Relaxed structures: R-3m As(0001) on Im-3m Na(111)

7 cells of As(0001) on 3 of Na(111), with [5-4-10] along [1-21]; the film is strained by +2.9% and +2.9% in the plane and −5.8% along its normal. The learned potential PET-MAD placed the film on the substrate, for up to three pairs of terminations. DFT then relaxed up to 6 Å on each side of the interface, with the rest of the substrate held and the rest of the film rigid, and the same atoms of each slab alone.

The interface (As56Na30), relaxed in r2SCAN+rVV10:
86
Lattice="0 10.2471 0 -8.8743 -5.1236 0 0 0 38.4" pbc="T T F"
Na -5.908 0.001 7.446
Na -8.866 5.125 7.446
Na -2.95 5.125 7.446
Na -5.917 -3.412 8.634
Na -2.959 1.712 8.634
Na -0.001 6.835 8.634
Na -2.96 -1.707 9.616
Na -5.918 3.417 9.616
Na -0.002 3.417 9.616
Na -5.919 -0.001 10.921
Na -0.003 -0.001 10.921
Na -2.961 5.123 10.921
Na -5.919 -3.417 12.169
Na -2.961 1.707 12.169
Na -0.003 6.83 12.169
Na -2.739 8.636 13.495
Na -5.941 3.16 13.554
Na -0.199 3.564 13.573
Na -8.505 -4.874 14.584
Na -5.855 -0.449 14.581
Na -3.383 5.315 14.576
Na -2.921 1.725 15.331
Na -0.049 6.817 15.327
Na -5.877 6.748 17.296
Na -3.259 -0.865 17.492
Na -0.599 2.502 17.582
Na -4.874 3.152 17.562
Na -7.056 0.148 17.788
Na -8.445 3.911 17.806
Na -2.132 5.854 17.801
As -2.923 1.605 19.687
As -7.946 -4.199 19.807
As -5.417 -1.367 19.793
As -6.729 2.35 19.835
As -0.36 4.535 19.837
As -4.259 5.267 19.797
As -1.667 8.182 19.82
As -1.204 0.177 20.979
As -4.965 0.846 20.99
As -2.505 3.773 20.978
As -7.505 -2.038 21.059
As -8.817 1.605 21.053
As -6.302 4.531 21.068
As -3.738 7.421 21.056
As -3.357 -0.574 23.135
As -7.16 0.154 23.145
As -0.826 2.344 23.136
As -4.616 3.082 23.139
As -8.429 3.814 23.145
As -2.087 6.009 23.145
As -5.891 6.742 23.146
As -7.988 -4.24 24.368
As -5.453 -1.313 24.368
As -2.917 1.615 24.368
As -6.72 2.347 24.368
As -0.382 4.543 24.368
As -4.185 5.275 24.368
As -1.649 8.203 24.368
As -7.564 -2.044 26.496
As -1.225 0.151 26.496
As -5.028 0.883 26.496
As -8.831 1.615 26.496
As -2.493 3.811 26.496
As -6.296 4.543 26.496
As -3.76 7.471 26.496
As -3.338 -0.581 27.736
As -7.141 0.151 27.736
As -0.802 2.347 27.736
As -4.606 3.079 27.736
As -8.409 3.811 27.736
As -2.07 6.007 27.736
As -5.873 6.739 27.736
As -7.986 -4.236 29.894
As -5.45 -1.308 29.894
As -2.915 1.62 29.894
As -6.718 2.351 29.894
As -0.379 4.547 29.894
As -4.182 5.279 29.894
As -1.647 8.207 29.894
As -7.562 -2.041 31.146
As -1.223 0.155 31.146
As -5.027 0.887 31.146
As -8.83 1.619 31.146
As -2.491 3.815 31.146
As -6.294 4.547 31.146
As -3.759 7.474 31.146

The strained slab of R-3m As(0001) alone (As56), relaxed in r2SCAN+rVV10:
56
Lattice="0 10.2471 0 -8.8743 -5.1236 0 0 0 25.6" pbc="T T F"
As -7.975 -4.259 7.047
As -5.439 -1.331 7.048
As -2.904 1.598 7.048
As -6.707 2.329 7.046
As -0.367 4.525 7.047
As -4.171 5.257 7.048
As -1.636 8.184 7.047
As -7.548 -2.064 8.316
As -1.21 0.131 8.316
As -5.013 0.864 8.315
As -8.815 1.596 8.316
As -2.477 3.792 8.316
As -6.28 4.523 8.316
As -3.744 7.451 8.317
As -3.343 -0.596 10.501
As -7.146 0.136 10.501
As -0.807 2.332 10.501
As -4.61 3.064 10.501
As -8.414 3.796 10.501
As -2.075 5.992 10.501
As -5.878 6.724 10.501
As -7.984 -4.258 11.74
As -5.448 -1.33 11.74
As -2.913 1.598 11.74
As -6.716 2.33 11.74
As -0.377 4.526 11.74
As -4.18 5.258 11.74
As -1.645 8.185 11.74
As -7.559 -2.062 13.868
As -1.22 0.134 13.868
As -5.024 0.866 13.868
As -8.827 1.598 13.868
As -2.488 3.794 13.868
As -6.291 4.526 13.868
As -3.756 7.454 13.868
As -3.333 -0.598 15.108
As -7.137 0.134 15.108
As -0.798 2.33 15.108
As -4.601 3.062 15.108
As -8.404 3.794 15.108
As -2.066 5.99 15.108
As -5.869 6.721 15.108
As -7.981 -4.253 17.266
As -5.446 -1.325 17.266
As -2.91 1.602 17.266
As -6.713 2.334 17.266
As -0.375 4.53 17.266
As -4.178 5.262 17.266
As -1.642 8.19 17.266
As -7.557 -2.058 18.518
As -1.219 0.138 18.518
As -5.022 0.87 18.518
As -8.825 1.602 18.518
As -2.486 3.798 18.518
As -6.29 4.53 18.518
As -3.754 7.457 18.518
